Relaxed crystal structures

Ag2GaAlSe4 (I-4), relaxed in HSEsol:
{"group": "I-4", "cell": {"a": 5.94, "c": 10.913}, "sites": [["Ag", "2a", 0, 0, 0], ["Ag", "2c", 0, 0.5, 0.25], ["Ga", "2b", 0, 0, 0.5], ["Al", "2d", 0, 0.5, 0.75], ["Se", "8g", 0.2172, 0.2506, 0.6258]]}

Ag16BiGa7Al8Se32 (I-4), relaxed in HSEsol:
{"group": "I-4", "cell": {"a": 11.919, "c": 22.045}, "sites": [["Ag", "2a", 0, 0, 0], ["Ag", "2b", 0, 0, 0.5], ["Ag", "4f", 0, 0.5, 0.001], ["Ag", "8g", 0.0032, 0.246, 0.121], ["Ag", "8g", 0.0036, 0.2516, 0.6268], ["Ag", "8g", 0.2433, 0.746, 0.7527], ["Bi", "2c", 0, 0.5, 0.25], ["Ga", "2d", 0, 0.5, 0.75], ["Ga", "4e", 0, 0, 0.2493], ["Ga", "8g", 0.2477, 0.7494, 0.499], ["Al", "8g", 0.0001, 0.2513, 0.8761], ["Al", "8g", 0.0052, 0.2416, 0.378], ["Se", "8g", 0.1063, 0.8741, 0.3125], ["Se", "8g", 0.1069, 0.3757, 0.8133], ["Se", "8g", 0.1072, 0.8749, 0.8145], ["Se", "8g", 0.1214, 0.6439, 0.4358], ["Se", "8g", 0.1232, 0.1442, 0.939], ["Se", "8g", 0.1252, 0.6411, 0.9379], ["Se", "8g", 0.1268, 0.3582, 0.3216], ["Se", "8g", 0.1293, 0.1342, 0.4391]]}

Ag16Ga8Al8OSe31 (P1), relaxed in HSEsol:
{"group": "P1", "cell": {"a": 11.878, "b": 11.806, "c": 13.758, "alpha": 64.06, "beta": 64.24, "gamma": 89.79}, "sites": [["Ag", "1a", 0, 0, 0], ["Ag", "1a", 0.9253, 0.1238, 0.2494], ["Ag", "1a", 0.0162, 0.0119, 0.5205], ["Ag", "1a", 0.8887, 0.1397, 0.7683], ["Ag", "1a", 0.0136, 0.5047, 0.0242], ["Ag", "1a", 0.8966, 0.6333, 0.2759], ["Ag", "1a", 0.0149, 0.5223, 0.5132], ["Ag", "1a", 0.8908, 0.6365, 0.7688], ["Ag", "1a", 0.5195, 0.004, 0.0191], ["Ag", "1a", 0.3934, 0.1372, 0.2743], ["Ag", "1a", 0.5188, 0.0023, 0.5204], ["Ag", "1a", 0.3942, 0.138, 0.7681], ["Ag", "1a", 0.5137, 0.508, 0.0188], ["Ag", "1a", 0.3891, 0.6404, 0.2686], ["Ag", "1a", 0.517, 0.5097, 0.5216], ["Ag", "1a", 0.3776, 0.6196, 0.7811], ["Ga", "1a", 0.2521, 0.2301, 0.0428], ["Ga", "1a", 0.2648, 0.2615, 0.5201], ["Ga", "1a", 0.2648, 0.7611, 0.0221], ["Ga", "1a", 0.263, 0.7618, 0.5183], ["Ga", "1a", 0.7617, 0.2602, 0.0233], ["Ga", "1a", 0.767, 0.2587, 0.5168], ["Ga", "1a", 0.7633, 0.7543, 0.0209], ["Ga", "1a", 0.7669, 0.7628, 0.5165], ["Al", "1a", 0.1446, 0.9222, 0.2492], ["Al", "1a", 0.1411, 0.884, 0.7701], ["Al", "1a", 0.1415, 0.383, 0.2707], ["Al", "1a", 0.1407, 0.3831, 0.773], ["Al", "1a", 0.6395, 0.8857, 0.2698], ["Al", "1a", 0.6393, 0.8826, 0.7704], ["Al", "1a", 0.6421, 0.3827, 0.2709], ["Al", "1a", 0.6365, 0.3823, 0.7716], ["O", "1a", 0.1345, 0.0743, 0.1552], ["Se", "1a", 0.7135, 0.9401, 0.3836], ["Se", "1a", 0.3097, 0.3181, 0.1475], ["Se", "1a", 0.9631, 0.7356, 0.382], ["Se", "1a", 0.0923, 0.0719, 0.6471], ["Se", "1a", 0.7064, 0.9299, 0.8914], ["Se", "1a", 0.311, 0.3232, 0.6458], ["Se", "1a", 0.9544, 0.7105, 0.8955], ["Se", "1a", 0.0944, 0.5708, 0.1456], ["Se", "1a", 0.7046, 0.4336, 0.3927], ["Se", "1a", 0.3048, 0.829, 0.1464], ["Se", "1a", 0.9545, 0.2126, 0.3874], ["Se", "1a", 0.093, 0.5703, 0.6466], ["Se", "1a", 0.7028, 0.4319, 0.8925], ["Se", "1a", 0.3108, 0.8175, 0.6476], ["Se", "1a", 0.9504, 0.2154, 0.8952], ["Se", "1a", 0.5912, 0.071, 0.145], ["Se", "1a", 0.2041, 0.9374, 0.391], ["Se", "1a", 0.8112, 0.3123, 0.152], ["Se", "1a", 0.4525, 0.7141, 0.3954], ["Se", "1a", 0.5936, 0.0707, 0.6448], ["Se", "1a", 0.2043, 0.9345, 0.8928], ["Se", "1a", 0.8121, 0.3274, 0.6403], ["Se", "1a", 0.4501, 0.7133, 0.894], ["Se", "1a", 0.5895, 0.5672, 0.1471], ["Se", "1a", 0.2013, 0.4337, 0.394], ["Se", "1a", 0.8035, 0.8105, 0.1529], ["Se", "1a", 0.4541, 0.2117, 0.3999], ["Se", "1a", 0.5922, 0.5735, 0.6469], ["Se", "1a", 0.1949, 0.4094, 0.9109], ["Se", "1a", 0.8113, 0.8235, 0.6438], ["Se", "1a", 0.4499, 0.2078, 0.8998]]}

Ag16Ga8Al8OSe31 (P1), relaxed in r2SCAN:
{"group": "P1", "cell": {"a": 12.031, "b": 11.923, "c": 13.782, "alpha": 63.99, "beta": 64.16, "gamma": 90.01}, "sites": [["Ag", "1a", 0, 0, 0], ["Ag", "1a", 0.9056, 0.1082, 0.193], ["Ag", "1a", -0.0038, -0.0038, 0.4716], ["Ag", "1a", 0.873, 0.1259, 0.7207], ["Ag", "1a", -0.0048, 0.4897, -0.0246], ["Ag", "1a", 0.8759, 0.6206, 0.2206], ["Ag", "1a", -0.0037, 0.5092, 0.4596], ["Ag", "1a", 0.8742, 0.619, 0.7196], ["Ag", "1a", 0.5022, -0.0126, -0.0309], ["Ag", "1a", 0.3763, 0.1198, 0.2265], ["Ag", "1a", 0.4965, -0.0153, 0.4724], ["Ag", "1a", 0.3708, 0.1136, 0.721], ["Ag", "1a", 0.496, 0.4895, -0.0292], ["Ag", "1a", 0.3716, 0.6219, 0.2215], ["Ag", "1a", 0.4977, 0.4914, 0.4736], ["Ag", "1a", 0.3595, 0.6011, 0.7334], ["Ga", "1a", 0.236, 0.2131, -0.0096], ["Ga", "1a", 0.2457, 0.2452, 0.4718], ["Ga", "1a", 0.247, 0.7458, -0.0274], ["Ga", "1a", 0.2438, 0.745, 0.4712], ["Ga", "1a", 0.7455, 0.2416, -0.0266], ["Ga", "1a", 0.7491, 0.2417, 0.4671], ["Ga", "1a", 0.7482, 0.7431, -0.0285], ["Ga", "1a", 0.749, 0.7473, 0.4672], ["Al", "1a", 0.1283, 0.9034, 0.1996], ["Al", "1a", 0.1203, 0.8688, 0.7256], ["Al", "1a", 0.1223, 0.3647, 0.2213], ["Al", "1a", 0.1194, 0.3633, 0.7262], ["Al", "1a", 0.6222, 0.8688, 0.2203], ["Al", "1a", 0.621, 0.8659, 0.7217], ["Al", "1a", 0.6232, 0.368, 0.2215], ["Al", "1a", 0.6194, 0.3653, 0.7216], ["O", "1a", 0.1181, 0.0533, 0.0987], ["Se", "1a", 0.6932, 0.9232, 0.3359], ["Se", "1a", 0.2891, 0.2984, 0.0992], ["Se", "1a", 0.9439, 0.7222, 0.3292], ["Se", "1a", 0.0746, 0.0552, 0.599], ["Se", "1a", 0.6896, 0.9148, 0.8406], ["Se", "1a", 0.2906, 0.3053, 0.599], ["Se", "1a", 0.9354, 0.6958, 0.8469], ["Se", "1a", 0.0776, 0.5541, 0.0976], ["Se", "1a", 0.6864, 0.4166, 0.3437], ["Se", "1a", 0.2873, 0.811, 0.0988], ["Se", "1a", 0.9353, 0.196, 0.3358], ["Se", "1a", 0.0755, 0.5515, 0.5976], ["Se", "1a", 0.6856, 0.4126, 0.8434], ["Se", "1a", 0.2879, 0.8001, 0.6037], ["Se", "1a", 0.9343, 0.1886, 0.8557], ["Se", "1a", 0.5733, 0.0539, 0.0971], ["Se", "1a", 0.1846, 0.9202, 0.3426], ["Se", "1a", 0.7907, 0.2983, 0.1022], ["Se", "1a", 0.4343, 0.6987, 0.3483], ["Se", "1a", 0.5759, 0.0534, 0.596], ["Se", "1a", 0.174, 0.9151, 0.8558], ["Se", "1a", 0.7942, 0.3103, 0.5912], ["Se", "1a", 0.432, 0.6972, 0.8461], ["Se", "1a", 0.5749, 0.5544, 0.0972], ["Se", "1a", 0.1821, 0.4153, 0.3446], ["Se", "1a", 0.7941, 0.8096, 0.0954], ["Se", "1a", 0.4356, 0.1976, 0.3513], ["Se", "1a", 0.5758, 0.5567, 0.5979], ["Se", "1a", 0.1748, 0.391, 0.8629], ["Se", "1a", 0.7916, 0.8057, 0.5966], ["Se", "1a", 0.4328, 0.1915, 0.848]]}

Ag16Ga7Al8BSe32 (I-4), relaxed in HSEsol:
{"group": "I-4", "cell": {"a": 11.842, "c": 21.632}, "sites": [["Ag", "2a", 0, 0, 0], ["Ag", "2b", 0, 0, 0.5], ["Ag", "4f", 0, 0.5, 0.001], ["Ag", "8g", 0.0041, 0.2492, 0.1234], ["Ag", "8g", 0.0036, 0.2551, 0.6305], ["Ag", "8g", 0.2416, 0.2557, 0.7485], ["Ga", "2c", 0, 0.5, 0.25], ["Ga", "4e", 0, 0, 0.2491], ["Ga", "8g", 0.2476, 0.2503, 0.5008], ["Al", "8g", 0.0007, 0.7511, 0.374], ["Al", "8g", 0.0048, 0.2581, 0.8723], ["B", "2d", 0, 0.5, 0.75], ["Se", "8g", 0.0927, 0.6107, 0.8049], ["Se", "8g", 0.1095, 0.1253, 0.3114], ["Se", "8g", 0.1103, 0.1247, 0.8138], ["Se", "8g", 0.1109, 0.627, 0.3118], ["Se", "8g", 0.1205, 0.8519, 0.9354], ["Se", "8g", 0.1245, 0.3582, 0.436], ["Se", "8g", 0.1267, 0.8621, 0.4351], ["Se", "8g", 0.1283, 0.3616, 0.9379]]}

Ag16InGa8Al7Se32 (I-4), relaxed in HSEsol:
{"group": "I-4", "cell": {"a": 11.902, "c": 21.937}, "sites": [["Ag", "2a", 0, 0, 0], ["Ag", "2b", 0, 0, 0.5], ["Ag", "4f", 0, 0.5, 0.0007], ["Ag", "8g", 0.0023, 0.2458, 0.1218], ["Ag", "8g", 0.0026, 0.2497, 0.6258], ["Ag", "8g", 0.2461, 0.7478, 0.7509], ["In", "2c", 0, 0.5, 0.25], ["Ga", "8g", 0, 0.2512, 0.8756], ["Ga", "8g", 0.0031, 0.2469, 0.3759], ["Al", "2d", 0, 0.5, 0.75], ["Al", "4e", 0, 0, 0.2495], ["Al", "8g", 0.2485, 0.7498, 0.4994], ["Se", "8g", 0.1071, 0.8742, 0.3116], ["Se", "8g", 0.1079, 0.3765, 0.8126], ["Se", "8g", 0.1075, 0.8748, 0.8129], ["Se", "8g", 0.119, 0.369, 0.3167], ["Se", "8g", 0.1233, 0.6429, 0.4373], ["Se", "8g", 0.1239, 0.1436, 0.9392], ["Se", "8g", 0.1255, 0.6411, 0.9385], ["Se", "8g", 0.1274, 0.1382, 0.4386]]}

Ag16Ga8Al8TeSe31 (P1), relaxed in HSEsol:
{"group": "P1", "cell": {"a": 11.868, "b": 11.896, "c": 13.816, "alpha": 64.64, "beta": 64.55, "gamma": 90}, "sites": [["Ag", "1a", 0, 0, 0], ["Ag", "1a", 0.8648, 0.1303, 0.2692], ["Ag", "1a", 0.0043, 0.0018, 0.5093], ["Ag", "1a", 0.8787, 0.1241, 0.7602], ["Ag", "1a", 0.005, 0.503, 0.0087], ["Ag", "1a", 0.8781, 0.6266, 0.2606], ["Ag", "1a", 0.0045, 0.4978, 0.5137], ["Ag", "1a", 0.8788, 0.6276, 0.7602], ["Ag", "1a", 0.5018, 0.0034, 0.0108], ["Ag", "1a", 0.3772, 0.1268, 0.2588], ["Ag", "1a", 0.5037, 0.005, 0.5102], ["Ag", "1a", 0.3791, 0.1283, 0.7608], ["Ag", "1a", 0.5048, 0.5042, 0.009], ["Ag", "1a", 0.3784, 0.6247, 0.2616], ["Ag", "1a", 0.5037, 0.5019, 0.51], ["Ag", "1a", 0.3831, 0.6316, 0.7569], ["Ga", "1a", 0.2586, 0.2611, 0.0043], ["Ga", "1a", 0.2542, 0.2514, 0.51], ["Ga", "1a", 0.2539, 0.7517, 0.0099], ["Ga", "1a", 0.2554, 0.7517, 0.5107], ["Ga", "1a", 0.7538, 0.2529, 0.0093], ["Ga", "1a", 0.7538, 0.2531, 0.5107], ["Ga", "1a", 0.7528, 0.7516, 0.0099], ["Ga", "1a", 0.7538, 0.7511, 0.5109], ["Al", "1a", 0.1288, 0.8662, 0.2667], ["Al", "1a", 0.1293, 0.8768, 0.7591], ["Al", "1a", 0.1291, 0.378, 0.2596], ["Al", "1a", 0.13, 0.3789, 0.7586], ["Al", "1a", 0.6285, 0.8769, 0.2601], ["Al", "1a", 0.6294, 0.8783, 0.7594], ["Al", "1a", 0.6279, 0.3778, 0.2599], ["Al", "1a", 0.6309, 0.3783, 0.7591], ["Te", "1a", 0.0723, 0.0637, 0.1359], ["Se", "1a", 0.6877, 0.9204, 0.3875], ["Se", "1a", 0.3018, 0.3177, 0.1346], ["Se", "1a", 0.9401, 0.6994, 0.3888], ["Se", "1a", 0.083, 0.0634, 0.6352], ["Se", "1a", 0.69, 0.9235, 0.8854], ["Se", "1a", 0.3, 0.3145, 0.6355], ["Se", "1a", 0.9421, 0.7069, 0.884], ["Se", "1a", 0.0821, 0.5641, 0.1356], ["Se", "1a", 0.6912, 0.4234, 0.3842], ["Se", "1a", 0.3018, 0.8121, 0.1359], ["Se", "1a", 0.9421, 0.2071, 0.386], ["Se", "1a", 0.083, 0.565, 0.6357], ["Se", "1a", 0.6918, 0.4249, 0.884], ["Se", "1a", 0.3013, 0.8162, 0.6346], ["Se", "1a", 0.942, 0.2103, 0.8803], ["Se", "1a", 0.5829, 0.0642, 0.1357], ["Se", "1a", 0.192, 0.9214, 0.3857], ["Se", "1a", 0.7993, 0.318, 0.1338], ["Se", "1a", 0.4425, 0.7058, 0.3839], ["Se", "1a", 0.5827, 0.0649, 0.6359], ["Se", "1a", 0.1941, 0.9236, 0.8816], ["Se", "1a", 0.8, 0.3132, 0.6371], ["Se", "1a", 0.4432, 0.7075, 0.8835], ["Se", "1a", 0.5819, 0.564, 0.1357], ["Se", "1a", 0.1915, 0.4227, 0.3848], ["Se", "1a", 0.7981, 0.8125, 0.1365], ["Se", "1a", 0.442, 0.2066, 0.3827], ["Se", "1a", 0.583, 0.5634, 0.6353], ["Se", "1a", 0.1948, 0.4306, 0.8789], ["Se", "1a", 0.8001, 0.815, 0.6356], ["Se", "1a", 0.4443, 0.209, 0.8827]]}

YAg16Ga8Al7Se32 (I-4), relaxed in HSEsol:
{"group": "I-4", "cell": {"a": 11.896, "c": 22.09}, "sites": [["Ag", "2a", 0, 0, 0], ["Ag", "2b", 0, 0, 0.5], ["Ag", "4f", 0, 0.5, 0.0008], ["Ag", "8g", 0.0015, 0.2491, 0.1224], ["Ag", "8g", 0.0021, 0.2527, 0.6264], ["Ag", "8g", 0.2454, 0.2546, 0.7474], ["Y", "2c", 0, 0.5, 0.25], ["Ga", "8g", 0.0001, 0.25, 0.8759], ["Ga", "8g", 0.0053, 0.2415, 0.3783], ["Al", "2d", 0, 0.5, 0.75], ["Al", "4e", 0, 0, 0.2496], ["Al", "8g", 0.2485, 0.7489, 0.499], ["Se", "8g", 0.1067, 0.3753, 0.8123], ["Se", "8g", 0.1068, 0.8757, 0.3125], ["Se", "8g", 0.108, 0.8759, 0.8133], ["Se", "8g", 0.1219, 0.36, 0.3188], ["Se", "8g", 0.122, 0.6438, 0.4369], ["Se", "8g", 0.1244, 0.1429, 0.9394], ["Se", "8g", 0.125, 0.6417, 0.9385], ["Se", "8g", 0.1301, 0.1348, 0.4403]]}

Ag16Ga8Al8Se31S (P1), relaxed in HSEsol:
{"group": "P1", "cell": {"a": 11.851, "b": 11.834, "c": 13.776, "alpha": 64.48, "beta": 64.53, "gamma": 90}, "sites": [["Ag", "1a", 0, 0, 0], ["Ag", "1a", 0.8831, 0.1179, 0.2343], ["Ag", "1a", -0.0036, -0.0023, 0.4916], ["Ag", "1a", 0.872, 0.1231, 0.742], ["Ag", "1a", -0.0043, 0.4957, -0.0069], ["Ag", "1a", 0.8721, 0.6226, 0.2415], ["Ag", "1a", -0.0034, 0.4994, 0.4896], ["Ag", "1a", 0.8719, 0.6216, 0.7419], ["Ag", "1a", 0.4977, -0.0043, -0.0083], ["Ag", "1a", 0.3727, 0.122, 0.2426], ["Ag", "1a", 0.4968, -0.0046, 0.4919], ["Ag", "1a", 0.3709, 0.1205, 0.7421], ["Ag", "1a", 0.4968, 0.496, -0.0078], ["Ag", "1a", 0.3722, 0.6229, 0.2414], ["Ag", "1a", 0.4969, 0.4968, 0.4921], ["Ag", "1a", 0.3694, 0.6189, 0.744], ["Ga", "1a", 0.2449, 0.2421, -0.0055], ["Ga", "1a", 0.2469, 0.2475, 0.4914], ["Ga", "1a", 0.2468, 0.7475, -0.0085], ["Ga", "1a", 0.2463, 0.7475, 0.4911], ["Ga", "1a", 0.7472, 0.2465, -0.0081], ["Ga", "1a", 0.7472, 0.2465, 0.4909], ["Ga", "1a", 0.748, 0.7475, -0.0084], ["Ga", "1a", 0.747, 0.7478, 0.4909], ["Al", "1a", 0.1223, 0.8786, 0.2374], ["Al", "1a", 0.1217, 0.8723, 0.7421], ["Al", "1a", 0.1217, 0.3714, 0.2416], ["Al", "1a", 0.1213, 0.371, 0.7422], ["Al", "1a", 0.6225, 0.8723, 0.2414], ["Al", "1a", 0.6217, 0.8714, 0.7418], ["Al", "1a", 0.623, 0.3715, 0.2415], ["Al", "1a", 0.6212, 0.3713, 0.7418], ["S", "1a", 0.083, 0.0591, 0.117], ["Se", "1a", 0.6865, 0.921, 0.3639], ["Se", "1a", 0.2921, 0.308, 0.1177], ["Se", "1a", 0.9365, 0.7053, 0.363], ["Se", "1a", 0.0749, 0.059, 0.6173], ["Se", "1a", 0.6853, 0.9188, 0.8652], ["Se", "1a", 0.2928, 0.3094, 0.6174], ["Se", "1a", 0.9353, 0.7005, 0.866], ["Se", "1a", 0.0752, 0.5587, 0.1174], ["Se", "1a", 0.6848, 0.4192, 0.3657], ["Se", "1a", 0.2917, 0.8106, 0.1174], ["Se", "1a", 0.9348, 0.2007, 0.3637], ["Se", "1a", 0.0749, 0.5582, 0.6172], ["Se", "1a", 0.6845, 0.418, 0.8658], ["Se", "1a", 0.2922, 0.8085, 0.6182], ["Se", "1a", 0.9354, 0.1984, 0.868], ["Se", "1a", 0.5748, 0.0586, 0.1173], ["Se", "1a", 0.1842, 0.9202, 0.3649], ["Se", "1a", 0.7933, 0.3061, 0.1192], ["Se", "1a", 0.4352, 0.7014, 0.366], ["Se", "1a", 0.5749, 0.0584, 0.6173], ["Se", "1a", 0.1817, 0.9188, 0.8681], ["Se", "1a", 0.7932, 0.3101, 0.6164], ["Se", "1a", 0.4345, 0.7005, 0.8662], ["Se", "1a", 0.576, 0.5588, 0.1173], ["Se", "1a", 0.1844, 0.4193, 0.3652], ["Se", "1a", 0.7949, 0.812, 0.1161], ["Se", "1a", 0.4354, 0.201, 0.3665], ["Se", "1a", 0.5749, 0.559, 0.6176], ["Se", "1a", 0.1825, 0.4147, 0.8688], ["Se", "1a", 0.7929, 0.8093, 0.6174], ["Se", "1a", 0.4342, 0.1994, 0.8664]]}

Ag16ScGa8Al7Se32 (I-4), relaxed in HSEsol:
{"group": "I-4", "cell": {"a": 11.883, "c": 22}, "sites": [["Ag", "2a", 0, 0, 0], ["Ag", "2b", 0, 0, 0.5], ["Ag", "4f", 0, 0.5, 0.0004], ["Ag", "8g", 0.0001, 0.251, 0.1243], ["Ag", "8g", 0.001, 0.2523, 0.6256], ["Ag", "8g", 0.2471, 0.2519, 0.749], ["Sc", "2c", 0, 0.5, 0.25], ["Ga", "8g", 0.0003, 0.7508, 0.8754], ["Ga", "8g", 0.0027, 0.2444, 0.3772], ["Al", "2d", 0, 0.5, 0.75], ["Al", "4e", 0, 0, 0.2499], ["Al", "8g", 0.249, 0.2506, 0.0005], ["Se", "8g", 0.1072, 0.375, 0.8122], ["Se", "8g", 0.1081, 0.8759, 0.3126], ["Se", "8g", 0.1089, 0.8758, 0.8125], ["Se", "8g", 0.1138, 0.3661, 0.3155], ["Se", "8g", 0.1234, 0.6427, 0.4374], ["Se", "8g", 0.1251, 0.1415, 0.9384], ["Se", "8g", 0.1248, 0.642, 0.9383], ["Se", "8g", 0.1282, 0.1375, 0.4395]]}

LuAg16Ga7Al8Se32 (I-4), relaxed in HSEsol:
{"group": "I-4", "cell": {"a": 11.892, "c": 22.048}, "sites": [["Ag", "2a", 0, 0, 0], ["Ag", "2b", 0, 0, 0.5], ["Ag", "4f", 0, 0.5, 0.0006], ["Ag", "8g", 0.0007, 0.2511, 0.1237], ["Ag", "8g", 0.0012, 0.2532, 0.6259], ["Ag", "8g", 0.2456, 0.2538, 0.7476], ["Lu", "2c", 0, 0.5, 0.25], ["Ga", "2d", 0, 0.5, 0.75], ["Ga", "4e", 0, 0, 0.2499], ["Ga", "8g", 0.2488, 0.2509, 0.0007], ["Al", "8g", 0.0002, 0.7506, 0.8756], ["Al", "8g", 0.0039, 0.2423, 0.3779], ["Se", "8g", 0.1067, 0.3745, 0.8129], ["Se", "8g", 0.1077, 0.876, 0.3136], ["Se", "8g", 0.1085, 0.8759, 0.8138], ["Se", "8g", 0.1176, 0.3608, 0.3178], ["Se", "8g", 0.1222, 0.6433, 0.4363], ["Se", "8g", 0.1244, 0.642, 0.9377], ["Se", "8g", 0.1245, 0.1419, 0.9379], ["Se", "8g", 0.1289, 0.1358, 0.4393]]}
